Relaxed crystal structures

BeCdGe2P4 (I-4), relaxed in r2SCAN+rVV10:
{"group": "I-4", "cell": {"a": 5.427, "c": 10.705}, "sites": [["Be", "2a", 0, 0, 0], ["Cd", "2c", 0, 0.5, 0.25], ["Ge", "2b", 0, 0, 0.5], ["Ge", "2d", 0, 0.5, 0.75], ["P", "8g", 0.2246, 0.2535, 0.8854]]}

CdGeP2 (I-42d), relaxed in r2SCAN+rVV10:
{"group": "I-42d", "cell": {"a": 5.741, "c": 10.786}, "sites": [["Cd", "4a", 0, 0, 0], ["Ge", "4b", 0, 0, 0.5], ["P", "8d", 0.2831, 0.25, 0.125]]}

BaSiP2 (I-42d), relaxed in r2SCAN+rVV10:
{"group": "I-42d", "cell": {"a": 7.069, "c": 7.8}, "sites": [["Ba", "4a", 0, 0, 0], ["Si", "4b", 0, 0, 0.5], ["P", "8d", 0.355, 0.25, 0.125]]}

Zn2SnSiP4 (I-4), relaxed in r2SCAN+rVV10:
{"group": "I-4", "cell": {"a": 5.494, "c": 10.869}, "sites": [["Zn", "2a", 0, 0, 0], ["Zn", "2c", 0, 0.5, 0.25], ["Sn", "2b", 0, 0, 0.5], ["Si", "2d", 0, 0.5, 0.75], ["P", "8g", 0.2284, 0.2476, 0.8667]]}
